Relaxed structures: P42/mnm MnO2(100) on P4mm BaTiO3(100)

4 cells of MnO2(100) on 3 of BaTiO3(100), with [001] along [011]; the film is strained by −0.8% and −3.2% in the plane and +1.9% along its normal. The learned potential PET-MAD placed the film on the substrate, for up to three pairs of terminations. DFT then relaxed up to 6 Å on each side of the interface, with the rest of the substrate held and the rest of the film rigid, and the same atoms of each slab alone.

The interface (15 Ba, 40 Mn, 125 O and 15 Ti atoms), relaxed in r2SCAN+rVV10:
195
Lattice="3.9762 4.0379 0 -7.9523 4.0379 0 0 0 56" pbc="T T F"
O 0.096 1.929 6.624
O -5.917 3.887 6.646
O -1.941 3.887 6.646
O 2.035 3.887 6.646
O -3.88 5.967 6.624
O 0.096 5.967 6.624
Ti -2.064 2.096 6.756
Ti 1.912 2.096 6.756
Ti -2.064 6.134 6.756
O -1.966 1.966 8.636
Ba -3.995 4.047 8.557
Ba -0.019 4.047 8.557
Ba 3.957 4.047 8.557
O -5.942 6.004 8.636
O -1.965 6.004 8.636
O 0.048 1.962 10.624
Ti -2.057 2.101 10.641
Ti 1.919 2.101 10.641
O -5.945 3.935 10.626
O -1.969 3.935 10.626
O 2.007 3.935 10.626
O -3.928 6 10.624
O 0.048 6 10.624
Ti -2.057 6.139 10.641
Ba 0 0.013 12.61
O -1.988 1.974 12.61
Ba -3.976 4.051 12.61
Ba 0 4.051 12.61
O -5.964 6.012 12.61
O -1.988 6.012 12.61
O 0 1.974 14.598
Ti -1.988 2.087 14.598
Ti 1.988 2.087 14.598
O -5.964 3.953 14.598
O -1.988 3.953 14.598
O 1.988 3.953 14.598
O -3.976 6.012 14.598
O 0 6.012 14.598
Ti -1.988 6.125 14.598
Ba 0 0.013 16.586
O -1.988 1.974 16.586
Ba -3.976 4.051 16.586
Ba 0 4.051 16.586
O -5.964 6.012 16.586
O -1.988 6.012 16.586
O 0 1.974 18.574
Ti -1.988 2.087 18.574
Ti 1.988 2.087 18.574
O -5.964 3.953 18.574
O -1.988 3.953 18.574
O 1.988 3.953 18.574
O -3.976 6.012 18.574
O 0 6.012 18.574
Ti -1.988 6.125 18.574
O -1.988 1.971 20.503
O -5.959 6.006 20.514
O -1.994 6.016 20.508
Ba -7.95 4.039 20.6
Ba -3.981 4.046 20.603
Ba -0.001 4.041 20.592
O 0.001 1.974 22.57
O -5.967 3.967 22.631
O -1.991 3.979 22.584
O 1.994 3.964 22.592
O -3.976 6.013 22.614
O -0.001 6.016 22.558
Ti -2.002 2.088 22.67
Ti 1.983 2.076 22.675
Ti -1.982 6.099 22.694
O -1.996 1.982 24.471
O 1.963 1.993 24.505
O -1.955 5.988 24.506
Ba 0.005 0.014 24.645
Ba 0.018 4.035 24.646
Ba -4.019 4.105 24.734
O -5.966 4.005 27.117
O -3.972 6.024 27.121
O -0.948 3.01 27.158
O 0.99 4.967 27.164
Mn -2.379 2.374 28.161
Mn -0.381 4.383 28.215
Mn -5.372 5.412 28.16
Mn -3.358 7.404 28.18
O 0.871 1.068 28.907
O -4.093 2.086 28.916
O 2.868 3.095 28.907
O -2.11 4.1 28.917
O -1.556 1.517 29.587
O 0.421 3.546 29.582
O -4.549 4.556 29.562
O -2.558 6.572 29.581
Mn 0.085 1.871 30.39
Mn -4.882 2.893 30.389
Mn 2.084 3.902 30.39
Mn -2.898 4.908 30.389
O -0.277 0.243 31.21
O 1.709 2.265 31.209
O -3.265 3.278 31.209
O -1.275 5.295 31.207
O -0.782 2.773 31.8
O -5.752 3.785 31.799
O 1.207 4.793 31.8
O -3.765 5.803 31.8
Mn -2.393 2.381 32.634
Mn -0.405 4.4 32.634
Mn -5.376 5.41 32.634
Mn -3.388 7.428 32.634
O -1.974 3.961 33.523
O -6.945 4.971 33.523
O 0.014 5.98 33.523
O -4.956 6.99 33.523
O -1.477 1.438 33.975
O 0.511 3.457 33.975
O -4.459 4.466 33.975
O -2.471 6.485 33.975
Mn 0.092 1.877 34.865
Mn -4.879 2.887 34.865
Mn 2.08 3.896 34.865
Mn -2.89 4.906 34.865
O -0.329 0.299 35.755
O 1.659 2.318 35.755
O -3.311 3.328 35.755
O -1.323 5.347 35.755
O -0.826 2.824 36.205
O -5.796 3.834 36.205
O 1.162 4.843 36.205
O -3.808 5.853 36.205
Mn -2.393 2.381 37.096
Mn -0.405 4.4 37.096
Mn -5.376 5.41 37.096
Mn -3.388 7.428 37.096
O -1.974 3.961 37.986
O -6.945 4.971 37.986
O 0.014 5.98 37.986
O -4.956 6.99 37.986
O -1.477 1.438 38.437
O 0.511 3.457 38.437
O -4.459 4.466 38.437
O -2.471 6.485 38.437
Mn 0.092 1.877 39.327
Mn -4.879 2.887 39.327
Mn 2.08 3.896 39.327
Mn -2.89 4.906 39.327
O -0.329 0.299 40.218
O 1.659 2.318 40.218
O -3.311 3.328 40.218
O -1.323 5.347 40.218
O -0.826 2.824 40.667
O -5.796 3.834 40.667
O 1.162 4.843 40.667
O -3.808 5.853 40.667
Mn -2.393 2.381 41.558
Mn -0.405 4.4 41.558
Mn -5.376 5.41 41.558
Mn -3.388 7.428 41.558
O -1.974 3.961 42.448
O -6.945 4.971 42.448
O 0.014 5.98 42.448
O -4.956 6.99 42.448
O -1.477 1.438 42.9
O 0.511 3.457 42.9
O -4.459 4.466 42.9
O -2.471 6.485 42.9
Mn 0.092 1.877 43.789
Mn -4.879 2.887 43.789
Mn 2.08 3.896 43.789
Mn -2.89 4.906 43.789
O -0.301 0.262 44.637
O 1.687 2.28 44.637
O -3.283 3.29 44.637
O -1.295 5.309 44.637
O -0.796 2.784 45.205
O -5.766 3.793 45.205
O 1.192 4.803 45.205
O -3.778 5.812 45.205
Mn -2.404 2.388 46.044
Mn -0.416 4.407 46.044
Mn -5.386 5.416 46.044
Mn -3.398 7.435 46.044
O 0.911 1.03 46.837
O 2.899 3.049 46.837
O -2.071 4.059 46.837
O -0.083 6.078 46.837
O -1.616 1.587 47.533
O 0.372 3.606 47.533
O -4.598 4.615 47.533
O -2.61 6.634 47.533
Mn 0.13 1.824 48.293
Mn -4.84 2.834 48.293
Mn 2.118 3.843 48.293
Mn -2.852 4.853 48.293
O -0.48 0.431 49.267
O 1.508 2.45 49.267
O -3.462 3.46 49.267
O -1.474 5.479 49.267

The strained slab of P42/mnm MnO2(100) alone (40 Mn and 80 O atoms), relaxed in r2SCAN+rVV10:
120
Lattice="3.9762 4.0379 0 -7.9523 4.0379 0 0 0 35.84" pbc="T T F"
O -0.907 2.913 6.968
O -5.877 3.922 6.968
O 1.081 4.932 6.968
O -3.889 5.941 6.968
Mn -2.349 2.344 7.898
Mn -0.36 4.363 7.898
Mn -5.331 5.372 7.898
Mn -3.343 7.391 7.898
O 0.886 1.063 8.633
O 2.874 3.082 8.633
O -2.096 4.091 8.633
O -0.108 6.11 8.633
O -1.564 1.529 9.29
O 0.425 3.548 9.29
O -4.546 4.557 9.29
O -2.558 6.576 9.29
Mn 0.099 1.873 10.087
Mn -4.871 2.882 10.087
Mn 2.087 3.892 10.087
Mn -2.883 4.901 10.087
O -0.275 0.246 10.917
O 1.713 2.265 10.917
O -3.257 3.275 10.917
O -1.269 5.293 10.917
O -0.774 2.773 11.507
O -5.745 3.783 11.507
O 1.214 4.792 11.507
O -3.756 5.802 11.507
Mn -2.382 2.377 12.342
Mn -0.394 4.396 12.342
Mn -5.364 5.406 12.342
Mn -3.376 7.425 12.342
O -1.963 3.958 13.232
O -6.933 4.967 13.232
O 0.025 5.976 13.232
O -4.945 6.986 13.232
O -1.466 1.434 13.683
O 0.522 3.453 13.683
O -4.448 4.462 13.683
O -2.46 6.481 13.683
Mn 0.103 1.873 14.573
Mn -4.867 2.883 14.573
Mn 2.091 3.892 14.573
Mn -2.879 4.902 14.573
O -0.318 0.296 15.464
O 1.671 2.315 15.464
O -3.3 3.324 15.464
O -1.312 5.343 15.464
O -0.815 2.821 15.913
O -5.785 3.83 15.913
O 1.173 4.839 15.913
O -3.797 5.849 15.913
Mn -2.382 2.377 16.804
Mn -0.394 4.396 16.804
Mn -5.364 5.406 16.804
Mn -3.376 7.425 16.804
O -1.963 3.958 17.694
O -6.933 4.967 17.694
O 0.025 5.976 17.694
O -4.945 6.986 17.694
O -1.466 1.434 18.146
O 0.522 3.453 18.146
O -4.448 4.462 18.146
O -2.46 6.481 18.146
Mn 0.103 1.873 19.035
Mn -4.867 2.883 19.035
Mn 2.091 3.892 19.035
Mn -2.879 4.902 19.035
O -0.318 0.296 19.926
O 1.671 2.315 19.926
O -3.3 3.324 19.926
O -1.312 5.343 19.926
O -0.815 2.821 20.375
O -5.785 3.83 20.375
O 1.173 4.839 20.375
O -3.797 5.849 20.375
Mn -2.382 2.377 21.267
Mn -0.394 4.396 21.267
Mn -5.364 5.406 21.267
Mn -3.376 7.425 21.267
O -1.963 3.958 22.156
O -6.933 4.967 22.156
O 0.025 5.976 22.156
O -4.945 6.986 22.156
O -1.466 1.434 22.608
O 0.522 3.453 22.608
O -4.448 4.462 22.608
O -2.46 6.481 22.608
Mn 0.103 1.873 23.498
Mn -4.867 2.883 23.498
Mn 2.091 3.892 23.498
Mn -2.879 4.902 23.498
O -0.289 0.258 24.346
O 1.699 2.276 24.346
O -3.272 3.286 24.346
O -1.283 5.305 24.346
O -0.785 2.78 24.913
O -5.755 3.79 24.913
O 1.203 4.799 24.913
O -3.767 5.809 24.913
Mn -2.393 2.384 25.752
Mn -0.405 4.403 25.752
Mn -5.375 5.412 25.752
Mn -3.387 7.431 25.752
O 0.922 1.027 26.545
O 2.91 3.046 26.545
O -2.06 4.055 26.545
O -0.072 6.074 26.545
O -1.605 1.583 27.242
O 0.383 3.602 27.242
O -4.587 4.611 27.242
O -2.599 6.63 27.242
Mn 0.141 1.82 28.001
Mn -4.829 2.83 28.001
Mn 2.129 3.839 28.001
Mn -2.841 4.849 28.001
O -0.469 0.427 28.975
O 1.52 2.446 28.975
O -3.451 3.456 28.975
O -1.463 5.475 28.975

The interface (15 Ba, 40 Mn, 125 O and 15 Ti atoms), relaxed in r2SCAN+rVV10:
195
Lattice="3.9762 4.0379 0 -7.9523 4.0379 0 0 0 56" pbc="T T F"
Ba 0.01 0.02 7.04
O -1.995 1.968 6.995
Ba -3.967 4.058 7.04
Ba 0.01 4.058 7.04
O -5.971 6.006 6.995
O -1.995 6.006 6.995
O -0.008 1.98 8.905
Ti -1.972 2.074 8.887
Ti 2.004 2.074 8.887
O -5.966 3.969 8.898
O -1.99 3.969 8.898
O 1.986 3.969 8.898
O -3.985 6.018 8.905
O -0.009 6.018 8.905
Ti -1.972 6.112 8.887
Ba 0.004 0.014 10.945
O -1.99 1.972 10.935
Ba -3.973 4.052 10.945
Ba 0.004 4.052 10.945
O -5.966 6.01 10.935
O -1.99 6.01 10.935
O 0 1.974 12.905
Ti -1.988 2.087 12.905
Ti 1.988 2.087 12.905
O -5.964 3.953 12.905
O -1.988 3.953 12.905
O 1.988 3.953 12.905
O -3.976 6.012 12.905
O 0 6.012 12.905
Ti -1.988 6.125 12.905
Ba 0 0.013 14.893
O -1.988 1.974 14.893
Ba -3.976 4.051 14.893
Ba 0 4.051 14.893
O -5.964 6.012 14.893
O -1.988 6.012 14.893
O 0 1.974 16.881
Ti -1.988 2.087 16.881
Ti 1.988 2.087 16.881
O -5.964 3.953 16.881
O -1.988 3.953 16.881
O 1.988 3.953 16.881
O -3.976 6.012 16.881
O 0 6.012 16.881
Ti -1.988 6.125 16.881
Ba 0 0.013 18.869
O -1.988 1.974 18.869
Ba -3.976 4.051 18.869
Ba 0 4.051 18.869
O -5.964 6.012 18.869
O -1.988 6.012 18.869
Ti -2.024 2.088 20.823
O 2.004 3.97 20.84
O 0.026 1.978 20.851
Ti 1.947 2.112 20.857
O -5.913 3.928 20.892
O -1.943 3.922 20.877
O -3.908 6.002 20.9
O 0.071 5.988 20.868
Ti -2.003 6.123 20.926
Ba 0.002 0.032 22.773
O 1.961 2.045 22.764
Ba -3.861 3.988 22.916
O -1.837 5.935 22.907
O -2.016 1.999 23.01
Ba 0.01 4.074 23.008
O -5.958 4.038 24.455
O -3.966 6.011 24.497
Ti -5.808 6.096 24.686
O 0.121 1.903 24.844
O 2.072 3.898 24.839
Ti -1.657 1.913 24.925
Ti -2.138 6.391 24.939
O -2.094 3.738 25.364
O -0.487 6.092 25.69
O -5.344 5.318 26.524
O -3.179 7.156 26.626
O -2.005 1.733 26.785
O -0.008 3.829 26.802
Mn -1.701 3.508 27.309
Mn 0.197 5.513 27.357
Mn -6.714 4.639 27.573
Mn -4.714 6.678 27.582
O -3.455 3.273 28.105
O -1.506 5.27 28.089
O -0.418 0.263 28.307
O 1.557 2.29 28.314
O -0.955 2.766 28.938
O -5.874 3.749 28.851
O -3.902 5.764 28.857
O 1.03 4.793 28.953
Mn -4.195 4.06 29.613
Mn -2.23 6.096 29.638
Mn -1.299 1.125 29.727
Mn 0.698 3.136 29.723
O -4.589 2.447 30.448
O 0.346 1.481 30.55
O -2.598 4.475 30.456
O 2.337 3.503 30.551
O -2.135 1.984 31.121
O -0.146 4 31.125
O -5.095 4.987 31.073
O -3.103 7.004 31.069
Mn -1.751 3.6 31.925
Mn -6.721 4.61 31.925
Mn 0.237 5.619 31.925
Mn -4.733 6.629 31.925
O 1.65 2.152 32.815
O -3.32 3.162 32.815
O 3.638 4.171 32.815
O -1.332 5.181 32.815
O -0.835 2.657 33.266
O -5.805 3.667 33.266
O 1.153 4.676 33.266
O -3.817 5.686 33.266
Mn -1.254 1.078 34.156
Mn 0.734 3.097 34.156
Mn -4.236 4.106 34.156
Mn -2.248 6.125 34.156
O 0.314 1.519 35.047
O -4.657 2.528 35.047
O 2.302 3.538 35.047
O -2.669 4.547 35.047
O -2.172 2.025 35.496
O -0.184 4.044 35.496
O -5.154 5.053 35.496
O -3.166 7.072 35.496
Mn -1.751 3.6 36.387
Mn -6.721 4.61 36.387
Mn 0.237 5.619 36.387
Mn -4.733 6.629 36.387
O 1.65 2.152 37.277
O -3.32 3.162 37.277
O 3.638 4.171 37.277
O -1.332 5.181 37.277
O -0.835 2.657 37.729
O -5.805 3.667 37.729
O 1.153 4.676 37.729
O -3.817 5.686 37.729
Mn -1.254 1.078 38.618
Mn 0.734 3.097 38.618
Mn -4.236 4.106 38.618
Mn -2.248 6.125 38.618
O 0.314 1.519 39.509
O -4.657 2.528 39.509
O 2.302 3.538 39.509
O -2.669 4.547 39.509
O -2.172 2.025 39.958
O -0.184 4.044 39.958
O -5.154 5.053 39.958
O -3.166 7.072 39.958
Mn -1.751 3.6 40.85
Mn -6.721 4.61 40.85
Mn 0.237 5.619 40.85
Mn -4.733 6.629 40.85
O 1.65 2.152 41.739
O -3.32 3.162 41.739
O 3.638 4.171 41.739
O -1.332 5.181 41.739
O -0.835 2.657 42.191
O -5.805 3.667 42.191
O 1.153 4.676 42.191
O -3.817 5.686 42.191
Mn -1.254 1.078 43.081
Mn 0.734 3.097 43.081
Mn -4.236 4.106 43.081
Mn -2.248 6.125 43.081
O 0.342 1.481 43.929
O -4.629 2.49 43.929
O 2.33 3.5 43.929
O -2.641 4.509 43.929
O -2.142 1.984 44.496
O -0.154 4.003 44.496
O -5.124 5.013 44.496
O -3.136 7.032 44.496
Mn -1.762 3.607 45.335
Mn -6.732 4.617 45.335
Mn 0.226 5.626 45.335
Mn -4.744 6.636 45.335
O -0.435 0.231 46.128
O 1.553 2.25 46.128
O -3.417 3.259 46.128
O -1.429 5.278 46.128
O -0.974 2.806 46.825
O -5.944 3.816 46.825
O 1.014 4.825 46.825
O -3.956 5.835 46.825
Mn -1.216 1.024 47.584
Mn 0.772 3.043 47.584
Mn -4.198 4.053 47.584
Mn -2.21 6.072 47.584
O 0.163 1.651 48.558
O -4.808 2.66 48.558
O 2.151 3.669 48.558
O -2.82 4.679 48.558
